Relaxed structures from a DFT study of these cases:
- dichlorobis(cyclopentadienyl)hafnium adsorbed on a full inhibitor layer of butanethiol (bound by BuSH → C4H9S* + ½ H2; 5.7 per nm²) on bare Ru(0001)
- the reaction HfCp2Cl2 → Hf(C5H5)2Cl* + Cl* (HfCp2Cl2 = dichlorobis(cyclopentadienyl)hafnium) at a full inhibitor layer of butanethiol (bound by BuSH → C4H9S* + ½ H2; 5.7 per nm²) on bare Ru(0001)
- the reaction HfCp2Cl2 → C10H9Cl2Hf* + H* (by C-H scission; HfCp2Cl2 = dichlorobis(cyclopentadienyl)hafnium) at a full inhibitor layer of butanethiol (bound by BuSH → C4H9S* + ½ H2; 5.7 per nm²) on bare Ru(0001)
- the reaction [C4H9S]* + HfCp2Cl2 → Cl* + [C4H9S]Hf(C5H5)2Cl (HfCp2Cl2 = dichlorobis(cyclopentadienyl)hafnium) at a full inhibitor layer of butanethiol (bound by BuSH → C4H9S* + ½ H2; 5.7 per nm²) on bare Ru(0001)
- dichlorobis(cyclopentadienyl)hafnium adsorbed on a full inhibitor layer of butanethiol (bound by BuSH → C4H9S* + ½ H2; 5.7 per nm²), less one molecule per cell, on bare Ru(0001)
- the reaction HfCp2Cl2 → C10H9Cl2Hf* + H* (by C-H scission; HfCp2Cl2 = dichlorobis(cyclopentadienyl)hafnium) at a full inhibitor layer of butanethiol (bound by BuSH → C4H9S* + ½ H2; 5.7 per nm²), less one molecule per cell, on bare Ru(0001)
- the reaction HfCp2Cl2 → Hf(C5H5)2Cl* + Cl* (HfCp2Cl2 = dichlorobis(cyclopentadienyl)hafnium) at a full inhibitor layer of butanethiol (bound by BuSH → C4H9S* + ½ H2; 5.7 per nm²), less one molecule per cell, on bare Ru(0001)
- the reaction [C4H9S]* + HfCp2Cl2 → Cl* + [C4H9S]Hf(C5H5)2Cl (HfCp2Cl2 = dichlorobis(cyclopentadienyl)hafnium) at a full inhibitor layer of butanethiol (bound by BuSH → C4H9S* + ½ H2; 5.7 per nm²), less one molecule per cell, on bare Ru(0001)

They can include metastable forms and reference structures, such as a clean host or a free molecule. Learned potentials proposed many of the starting structures, and made any amorphous part.

A slab (C42Cl2H82HfRu100S8), relaxed in r2SCAN+rVV10 with the first 50 atoms held:
235
Lattice="13.485 0 0 -6.7425 11.6784 0 0 0 32.5" pbc="T T F"
Ru 0 1.557 6
Ru 2.697 1.557 6
Ru 5.394 1.557 6
Ru 8.091 1.557 6
Ru 10.788 1.557 6
Ru -1.349 3.893 6
Ru 1.348 3.893 6
Ru 4.045 3.893 6
Ru 6.742 3.893 6
Ru 9.439 3.893 6
Ru -2.697 6.229 6
Ru 0 6.229 6
Ru 2.697 6.229 6
Ru 5.394 6.229 6
Ru 8.091 6.229 6
Ru -4.046 8.564 6
Ru -1.349 8.564 6
Ru 1.348 8.564 6
Ru 4.045 8.564 6
Ru 6.742 8.564 6
Ru -5.394 10.9 6
Ru -2.697 10.9 6
Ru 0 10.9 6
Ru 2.697 10.9 6
Ru 5.394 10.9 6
Ru 1.348 0.779 8.126
Ru 4.045 0.779 8.126
Ru 6.742 0.779 8.126
Ru 9.439 0.779 8.126
Ru 12.136 0.779 8.126
Ru 0 3.114 8.126
Ru 2.697 3.114 8.126
Ru 5.394 3.114 8.126
Ru 8.091 3.114 8.126
Ru 10.788 3.114 8.126
Ru -1.349 5.45 8.126
Ru 1.348 5.45 8.126
Ru 4.045 5.45 8.126
Ru 6.742 5.45 8.126
Ru 9.439 5.45 8.126
Ru -2.697 7.786 8.126
Ru 0 7.786 8.126
Ru 2.697 7.786 8.126
Ru 5.394 7.786 8.126
Ru 8.091 7.786 8.126
Ru -4.046 10.121 8.126
Ru -1.349 10.121 8.126
Ru 1.348 10.121 8.126
Ru 4.045 10.121 8.126
Ru 6.742 10.121 8.126
Ru 5.388 1.558 10.237
Ru 8.093 1.556 10.243
Ru 10.789 1.558 10.233
Ru -1.358 3.89 10.244
Ru 6.739 3.899 10.248
Ru -2.707 6.243 10.231
Ru -0.005 6.223 10.23
Ru 5.399 6.235 10.249
Ru -4.047 8.569 10.237
Ru 4.051 8.563 10.233
Ru -5.389 10.907 10.249
Ru -2.7 10.906 10.235
Ru 0.003 10.905 10.249
Ru 2.703 10.903 10.237
Ru 0.006 1.545 10.254
Ru 2.685 1.561 10.254
Ru 1.358 3.884 10.253
Ru 4.042 3.89 10.258
Ru 9.444 3.895 10.255
Ru 2.697 6.229 10.264
Ru 8.093 6.232 10.253
Ru -1.357 8.559 10.256
Ru 1.355 8.557 10.252
Ru 6.745 8.564 10.26
Ru 5.395 10.9 10.263
Ru 1.35 0.777 12.3
Ru 4.027 0.767 12.314
Ru 6.785 0.78 12.314
Ru 9.453 0.767 12.303
Ru 0.009 3.117 12.314
Ru 5.409 3.103 12.318
Ru 10.788 3.098 12.324
Ru 8.088 3.159 12.313
Ru -1.354 5.448 12.291
Ru 4.043 5.42 12.325
Ru 9.426 5.426 12.322
Ru 1.326 5.469 12.306
Ru 6.743 5.467 12.28
Ru -2.7 7.766 12.329
Ru 0 7.799 12.319
Ru 2.699 7.767 12.326
Ru 5.432 7.765 12.339
Ru 8.069 7.791 12.337
Ru -4.041 10.139 12.307
Ru -1.341 10.115 12.308
Ru 1.344 10.132 12.318
Ru 4.048 10.122 12.317
Ru 6.762 10.16 12.286
Ru 12.184 0.745 12.351
Ru 2.697 3.137 12.363
S 5.38 1.497 14.027
S 4.066 8.559 14.004
S 10.744 1.525 14.076
S -0.181 4.617 14.065
S -4.095 8.64 14.071
S 0.009 9.317 14.052
S 3.56 4.285 14.316
S 8.661 4.37 14.28
H 7.109 6.202 14.82
H -4.324 11.423 14.903
H -5.904 10.717 15.067
H 2.324 6.172 15.245
H 6.49 4.615 15.326
C 7.38 5.25 15.295
H 8.756 1.465 15.384
H -1.984 3.947 15.423
C 9.778 1.162 15.627
C 2.568 5.168 15.604
H 5.111 10.64 15.577
C -4.943 10.826 15.587
H 9.808 0.073 15.708
C 4.715 1.367 15.741
H 3.729 1.833 15.678
C -1.031 4.411 15.679
H 1.639 4.612 15.725
C -4.303 9.462 15.743
H -1.853 6.379 15.764
C 4.089 8.778 15.833
H 4.582 0.295 15.917
H 1.483 1.866 15.937
C 0.048 9.07 15.878
H -0.072 1.093 16.139
H 0.785 8.283 16.057
H -0.941 8.685 16.14
H 3.08 9.119 16.088
H 6.137 9.339 16.148
H -0.231 11.164 16.139
H -3.293 9.524 16.161
H -0.432 3.706 16.264
H 4.245 7.784 16.256
C 5.143 9.785 16.262
C -1.223 5.732 16.389
H -4.897 8.777 16.358
H 1.409 10.64 16.403
H -0.257 6.239 16.497
C 0.897 1.245 16.624
H 5.675 3.092 16.56
H 8.857 6.124 16.583
C 0.365 10.37 16.593
H 10.317 2.933 16.693
C 7.973 5.479 16.675
H 6.584 1.605 16.781
C 5.573 2.027 16.796
H 4.311 5.673 16.754
C 10.301 1.854 16.867
C 3.344 5.181 16.905
C -5.151 11.592 16.888
H 11.333 1.549 17.069
H 8.331 4.52 17.074
H 3.572 4.149 17.196
H 6.601 7.033 17.252
H 2.553 0.082 17.383
H 0.742 1.806 17.551
H -2.802 4.998 17.645
H -5.738 10.989 17.59
H 6.116 5.421 17.734
C 6.98 6.087 17.656
C 4.928 10.258 17.7
C -1.857 5.537 17.762
H 2.47 6.931 17.793
H 3.902 10.629 17.792
H 8.419 1.964 17.885
H -2.771 7.497 17.883
H 5.578 11.117 17.895
C 2.583 5.867 18.034
C 9.423 1.576 18.084
H 1.567 5.457 18.088
C 0.105 10.323 18.098
H 9.308 0.495 18.225
C 4.949 1.863 18.179
H 3.929 2.264 18.164
H -0.947 10.068 18.277
H 4.831 0.796 18.403
H -1.211 4.894 18.373
C -2.112 6.855 18.474
H 0.851 8.323 18.521
H 4.586 8.282 18.545
H 0.252 11.334 18.497
H -1.181 7.406 18.635
H 6.234 8.881 18.734
C 5.181 9.177 18.742
H 2.064 9.589 18.681
C 1.009 9.352 18.848
H 5.905 3.605 19.045
C 7.58 6.307 19.038
H 8.378 7.053 19.01
C 5.747 2.549 19.279
H 10.048 3.29 19.255
H 4.299 6.075 19.348
H 6.733 2.091 19.405
C 9.975 2.205 19.356
H 8.006 5.377 19.426
C 3.271 5.705 19.384
H -2.587 6.71 19.447
Cl -3.762 9.743 19.496
H 10.98 1.829 19.572
H 3.31 4.652 19.673
H 4.933 9.519 19.749
H 6.822 6.646 19.75
H 0.829 9.388 19.925
H 9.343 1.989 20.22
H 5.221 2.497 20.234
H 2.747 6.251 20.172
H -1.086 11.541 20.442
H 6.522 11.223 20.612
Cl 2.412 1.448 20.656
H 7.378 8.696 20.86
H -1.483 9.025 21.276
C -1.484 11.247 21.402
C 7 10.795 21.481
C 7.453 9.467 21.61
Hf -3.979 10.931 21.562
C -1.694 9.918 21.844
C 4.817 0.44 22.421
H 4.821 1.518 22.379
C -6.155 11.487 22.673
H 0.392 0.851 22.871
C -5.388 9.34 22.861
C -2.287 9.969 23.122
H 8.547 8.441 23.251
C -5.481 10.591 23.527
C -2.439 11.338 23.478
H -2.566 9.122 23.727
H 3.898 0.036 24.403
H -5.107 10.813 24.513

A slab (C42Cl2H82HfRu100S8), relaxed in r2SCAN+rVV10 with the first 50 atoms held:
235
Lattice="13.485 0 0 -6.7425 11.6784 0 0 0 32.5" pbc="T T F"
Ru 0 1.557 6
Ru 2.697 1.557 6
Ru 5.394 1.557 6
Ru 8.091 1.557 6
Ru 10.788 1.557 6
Ru -1.349 3.893 6
Ru 1.348 3.893 6
Ru 4.045 3.893 6
Ru 6.742 3.893 6
Ru 9.439 3.893 6
Ru -2.697 6.229 6
Ru 0 6.229 6
Ru 2.697 6.229 6
Ru 5.394 6.229 6
Ru 8.091 6.229 6
Ru -4.046 8.564 6
Ru -1.349 8.564 6
Ru 1.348 8.564 6
Ru 4.045 8.564 6
Ru 6.742 8.564 6
Ru -5.394 10.9 6
Ru -2.697 10.9 6
Ru 0 10.9 6
Ru 2.697 10.9 6
Ru 5.394 10.9 6
Ru 1.348 0.779 8.126
Ru 4.045 0.779 8.126
Ru 6.742 0.779 8.126
Ru 9.439 0.779 8.126
Ru 12.136 0.779 8.126
Ru 0 3.114 8.126
Ru 2.697 3.114 8.126
Ru 5.394 3.114 8.126
Ru 8.091 3.114 8.126
Ru 10.788 3.114 8.126
Ru -1.349 5.45 8.126
Ru 1.348 5.45 8.126
Ru 4.045 5.45 8.126
Ru 6.742 5.45 8.126
Ru 9.439 5.45 8.126
Ru -2.697 7.786 8.126
Ru 0 7.786 8.126
Ru 2.697 7.786 8.126
Ru 5.394 7.786 8.126
Ru 8.091 7.786 8.126
Ru -4.046 10.121 8.126
Ru -1.349 10.121 8.126
Ru 1.348 10.121 8.126
Ru 4.045 10.121 8.126
Ru 6.742 10.121 8.126
Ru 5.389 1.558 10.236
Ru 8.094 1.556 10.241
Ru 10.791 1.558 10.233
Ru -1.358 3.891 10.248
Ru 6.738 3.896 10.249
Ru -2.709 6.242 10.239
Ru -0.005 6.225 10.239
Ru 5.398 6.235 10.249
Ru -4.046 8.568 10.238
Ru 4.053 8.562 10.232
Ru -5.388 10.908 10.249
Ru -2.7 10.909 10.227
Ru 0.004 10.903 10.245
Ru 2.704 10.902 10.243
Ru 0.007 1.546 10.256
Ru 2.685 1.56 10.257
Ru 1.358 3.885 10.255
Ru 4.044 3.888 10.256
Ru 9.446 3.897 10.26
Ru 2.695 6.229 10.264
Ru 8.096 6.232 10.253
Ru -1.358 8.556 10.256
Ru 1.355 8.555 10.251
Ru 6.748 8.564 10.254
Ru 5.395 10.902 10.266
Ru 1.352 0.779 12.303
Ru 4.034 0.763 12.316
Ru 6.783 0.773 12.31
Ru 9.455 0.772 12.301
Ru 0.011 3.12 12.319
Ru 5.41 3.096 12.315
Ru 10.789 3.099 12.333
Ru 8.097 3.161 12.316
Ru -1.355 5.445 12.298
Ru 4.037 5.422 12.32
Ru 9.424 5.418 12.335
Ru 1.331 5.468 12.308
Ru 6.742 5.47 12.283
Ru -2.703 7.771 12.334
Ru -0.008 7.792 12.322
Ru 2.7 7.766 12.319
Ru 5.426 7.773 12.325
Ru 8.074 7.799 12.334
Ru -4.035 10.138 12.303
Ru -1.322 10.102 12.296
Ru 1.342 10.145 12.315
Ru 4.05 10.126 12.319
Ru 6.766 10.16 12.285
Ru 12.185 0.746 12.353
Ru 2.699 3.133 12.361
S 5.398 1.476 14.025
S 4.068 8.542 13.993
S 10.745 1.509 14.076
S -0.176 4.624 14.075
S -4.122 8.667 14.084
S -0.01 9.335 14.068
S 3.585 4.27 14.305
S 8.616 4.363 14.311
H 6.746 6.005 14.362
H -4.352 11.451 14.871
H -5.962 10.814 15.042
C 7.16 5.239 15.055
H 6.379 4.494 15.225
H -2.007 3.968 15.419
H 2.437 6.145 15.367
H 8.848 1.667 15.486
H 9.579 0.05 15.563
C 9.787 1.123 15.623
C -4.996 10.886 15.561
C -1.027 4.372 15.682
H 1.685 4.591 15.75
C 2.639 5.11 15.656
C -4.413 9.5 15.738
H 5.053 10.501 15.739
H 4.389 0.319 15.842
C 4.812 1.323 15.764
H 3.991 2.044 15.822
C 4.184 8.544 15.824
C -0.539 9.533 15.823
H 1.66 1.942 15.893
H -1.777 6.361 15.946
H -0.941 10.545 15.887
H -1.353 8.815 15.958
H 0.039 1.305 16.065
H 4.457 7.524 16.1
H 6.192 9.229 16.142
H -0.454 3.608 16.214
H 8.488 6.508 16.176
H 3.171 8.746 16.18
H -3.433 9.531 16.223
C 7.557 5.953 16.342
H -5.06 8.833 16.314
C 5.172 9.583 16.326
C -1.145 5.647 16.488
H 1.442 9.931 16.528
C 1.007 1.379 16.569
H -0.158 6.113 16.598
H 6.787 6.699 16.583
H 6.69 0.876 16.724
H 6.297 2.583 16.658
C 5.863 1.591 16.819
H 4.419 5.453 16.836
H 0.907 8.272 16.785
C 0.581 9.318 16.819
C 10.49 1.509 16.906
H 10.79 2.56 16.864
C 3.429 4.991 16.948
C -5.166 11.673 16.855
H 11.409 0.926 17.024
H 3.618 3.93 17.15
H 8.464 4.237 17.257
H 2.538 0.081 17.373
H 0.88 1.956 17.491
C 7.712 4.993 17.515
H -5.82 11.127 17.544
H 6.766 4.455 17.645
H -2.743 4.941 17.742
C 4.964 9.881 17.81
C -1.732 5.345 17.865
H 3.948 10.269 17.946
H 8.71 1.965 18.006
H 2.585 6.683 17.973
H 9.18 0.284 18.106
C 9.578 1.307 18.111
C 2.706 5.605 18.141
H 5.639 10.691 18.105
C 5.233 1.507 18.21
H 1.691 5.192 18.2
C 0.154 9.696 18.238
H 4.372 2.182 18.25
H -1.14 4.552 18.34
H -2.342 7.377 18.316
H -0.004 10.779 18.276
H 4.815 0.503 18.357
H 4.554 7.83 18.394
H -0.818 9.241 18.459
H 8.98 6.298 18.699
H 6.225 8.343 18.658
C 5.181 8.668 18.704
C 8.083 5.688 18.817
C -1.766 6.566 18.77
H -0.752 6.934 18.955
H 7.281 6.355 19.143
H 2.154 9.726 19.085
H 6.63 2.834 19.211
H 1.31 8.197 19.3
Cl -4.261 9.306 19.34
C 1.176 9.282 19.289
H 7.005 1.128 19.422
C 10.28 1.583 19.433
C 6.184 1.847 19.351
H 4.474 5.706 19.397
H 10.668 2.605 19.458
C 3.44 5.352 19.452
H 11.126 0.905 19.574
H 8.268 4.966 19.618
H 3.47 4.282 19.676
H -2.225 6.338 19.735
H 4.938 8.882 19.747
H 9.604 1.459 20.283
H 5.652 1.855 20.305
H 2.958 5.856 20.293
H 0.874 9.591 20.292
H 6.376 10.66 20.311
Cl 2.634 1.036 20.543
H -1.234 11.17 20.492
H -1.774 8.554 20.639
H 7.096 8.253 21.243
C 6.805 10.46 21.28
C -1.661 10.657 21.34
C -1.947 9.281 21.417
Hf -4.171 10.481 21.425
C 7.193 9.189 21.772
H 0.239 0.808 22.165
C -6.357 11.423 22.258
C -2.076 11.26 22.555
C -2.572 9.028 22.658
H 4.734 0.632 22.792
H -2.913 8.066 23.011
C 7.778 9.372 23.04
C -5.735 10.762 23.34
C -2.633 10.256 23.372
H 8.172 8.595 23.676
H -5.376 11.228 24.244
H -3.033 10.392 24.364

A slab (C42Cl2H82HfRu100S8), relaxed in r2SCAN+rVV10 with the first 50 atoms held:
235
Lattice="13.485 0 0 -6.7425 11.6784 0 0 0 32.5" pbc="T T F"
Ru 0 1.557 6
Ru 2.697 1.557 6
Ru 5.394 1.557 6
Ru 8.091 1.557 6
Ru 10.788 1.557 6
Ru -1.349 3.893 6
Ru 1.348 3.893 6
Ru 4.045 3.893 6
Ru 6.742 3.893 6
Ru 9.439 3.893 6
Ru -2.697 6.229 6
Ru 0 6.229 6
Ru 2.697 6.229 6
Ru 5.394 6.229 6
Ru 8.091 6.229 6
Ru -4.046 8.564 6
Ru -1.349 8.564 6
Ru 1.348 8.564 6
Ru 4.045 8.564 6
Ru 6.742 8.564 6
Ru -5.394 10.9 6
Ru -2.697 10.9 6
Ru 0 10.9 6
Ru 2.697 10.9 6
Ru 5.394 10.9 6
Ru 1.348 0.779 8.126
Ru 4.045 0.779 8.126
Ru 6.742 0.779 8.126
Ru 9.439 0.779 8.126
Ru 12.136 0.779 8.126
Ru 0 3.114 8.126
Ru 2.697 3.114 8.126
Ru 5.394 3.114 8.126
Ru 8.091 3.114 8.126
Ru 10.788 3.114 8.126
Ru -1.349 5.45 8.126
Ru 1.348 5.45 8.126
Ru 4.045 5.45 8.126
Ru 6.742 5.45 8.126
Ru 9.439 5.45 8.126
Ru -2.697 7.786 8.126
Ru 0 7.786 8.126
Ru 2.697 7.786 8.126
Ru 5.394 7.786 8.126
Ru 8.091 7.786 8.126
Ru -4.046 10.121 8.126
Ru -1.349 10.121 8.126
Ru 1.348 10.121 8.126
Ru 4.045 10.121 8.126
Ru 6.742 10.121 8.126
Ru 8.091 1.545 10.231
Ru 10.787 1.557 10.237
Ru 1.351 3.885 10.24
Ru 4.036 3.889 10.233
Ru 6.735 3.895 10.242
Ru 9.438 3.904 10.246
Ru -2.709 6.234 10.242
Ru -0.007 6.219 10.221
Ru 2.693 6.24 10.237
Ru 5.402 6.243 10.247
Ru -1.342 8.565 10.234
Ru 1.357 8.554 10.239
Ru 4.048 8.562 10.227
Ru -5.388 10.904 10.241
Ru 2.695 10.905 10.236
Ru 2.689 1.549 10.272
Ru 0.005 1.553 10.254
Ru 5.391 1.552 10.262
Ru -1.373 3.896 10.252
Ru 8.116 6.226 10.283
Ru -4.042 8.576 10.251
Ru 6.739 8.566 10.272
Ru -2.693 10.896 10.259
Ru -0.005 10.912 10.259
Ru 5.4 10.901 10.256
Ru 1.345 0.771 12.323
Ru 4.092 0.753 12.34
Ru 6.743 0.797 12.347
Ru 9.435 0.76 12.304
Ru 12.135 0.774 12.324
Ru 2.678 3.114 12.32
Ru 5.391 3.142 12.309
Ru 8.05 3.129 12.279
Ru 10.78 3.109 12.331
Ru 0.011 3.158 12.294
Ru -1.365 5.423 12.316
Ru 4.029 5.446 12.275
Ru 1.333 5.452 12.296
Ru 6.723 5.469 12.275
Ru -2.692 7.781 12.299
Ru 0.018 7.803 12.273
Ru 2.698 7.777 12.322
Ru 5.426 7.771 12.341
Ru 8.071 7.792 12.326
Ru -1.337 10.067 12.329
Ru 1.362 10.134 12.303
Ru 4.044 10.114 12.291
Ru 6.781 10.146 12.308
Ru -4.057 10.154 12.309
Ru 9.394 5.461 12.552
S 4.05 8.607 14.025
S 10.713 1.529 14.06
S 3.883 4.031 14.067
S -0.015 4.718 14.096
S -0.008 9.181 14.09
S -3.89 7.232 14.155
S 5.453 1.098 14.288
S 8.482 4.149 14.29
Cl -5.389 10.911 14.316
H 6.236 5.083 14.746
C 7.202 5.087 15.262
H 7.546 6.122 15.313
H -0.61 7.253 15.335
H 8.816 1.655 15.476
H -0.823 2.99 15.52
H -0.099 11.104 15.536
H 0.936 3.145 15.61
C -0.004 3.701 15.639
H 2.455 5.191 15.58
H -2.263 6.356 15.637
C -0.548 8.299 15.632
C 9.822 1.27 15.662
C 3.438 4.729 15.715
H 9.731 5.448 15.74
C -3.34 6.457 15.747
C 3.904 9.287 15.733
H 2.901 9.724 15.744
H 9.768 0.188 15.791
H -1.554 8.683 15.81
H 4.648 10.087 15.794
H -1.849 10.98 15.829
C -1.004 11.671 15.754
H 4.166 5.526 15.882
H 2.752 2.899 16.629
H 10.545 3.034 16.638
H 6.45 3.585 16.592
C 7.105 4.458 16.643
H 3.421 7.403 16.626
H 6.61 1.651 16.781
C 10.486 1.955 16.835
H 4.457 3.219 16.83
C 3.476 3.699 16.827
H -1.098 5.106 16.814
H 1.226 7.836 16.751
H 5.105 7.882 16.816
C 4.076 8.258 16.826
C 0.342 8.477 16.846
H 11.511 1.587 16.931
H 8.092 4.072 16.929
C -0.154 4.559 16.879
H 0.637 5.319 16.906
H 0.704 9.506 16.907
C 5.926 0.829 17.01
C -3.723 7.175 17.027
H 8.72 7.513 16.982
H -3.113 8.071 17.171
H 4.975 1.291 17.297
H 5.605 5.757 17.475
H -6.012 10.732 17.538
C 6.611 5.413 17.723
H 7.234 6.313 17.727
H 8.649 1.96 17.898
H 0.736 11.327 17.897
H 9.261 5.359 18.035
H -0.81 7.108 18.04
C 9.69 1.703 18.112
H -0.993 3.053 18.133
H 0.751 3.078 18.145
H -2.53 5.735 18.071
C -0.436 8.134 18.117
C 6.496 0.039 18.185
C -0.133 3.723 18.154
C 3.216 4.33 18.191
H 2.267 4.87 18.168
C -3.521 6.183 18.176
H -1.323 8.776 18.158
C 3.744 8.847 18.192
H 2.719 9.231 18.173
H 9.697 0.629 18.336
H 3.981 5.084 18.383
H 4.39 9.706 18.383
H -0.879 10.848 18.387
C 6.923 10.665 18.468
H 12.656 0.96 18.577
H 3.632 0.414 18.83
H -3.738 9.494 19.005
C 6.084 11.667 19.01
H 10.194 3.558 19.12
H 6.011 3.868 19.117
C 6.623 4.771 19.102
H 3.231 6.972 19.147
H 2.433 2.571 19.21
H 7.44 8.637 19.216
H 7.256 1.747 19.296
C 10.153 2.487 19.333
C 3.214 3.326 19.332
C 3.886 7.829 19.312
H 4.169 2.799 19.382
C -0.17 4.535 19.442
H 7.638 4.479 19.39
H 4.911 7.454 19.368
H 1.211 7.624 19.432
C 0.35 8.292 19.408
C 6.903 9.563 19.354
C 6.64 0.862 19.458
H -1.094 5.113 19.523
H 0.66 5.243 19.495
H 0.718 9.314 19.525
C -3.659 6.735 19.583
H 11.146 2.187 19.671
H 8.844 7.186 19.746
C -3.319 11.553 19.74
H 5.671 1.201 19.821
H -2.9 7.492 19.789
C -3.607 10.163 19.84
H 6.239 5.445 19.872
H 9.468 2.339 20.172
C 5.547 11.188 20.228
H 7.099 0.276 20.258
H 3.048 3.812 20.296
H -0.108 3.882 20.314
H 9.942 5.939 20.322
H -0.274 8.061 20.275
H 3.634 8.261 20.282
C 6.085 9.889 20.472
Hf -5.546 11.408 20.612
H 11.642 0.061 20.892
C 3.525 0.376 21.072
C -3.755 9.831 21.213
H 5.824 9.229 21.284
H 3.705 1.402 21.351
H -3.98 8.856 21.615
Cl 0.597 1.599 21.978
C -3.491 11.003 21.966
H -3.549 11.089 23.04
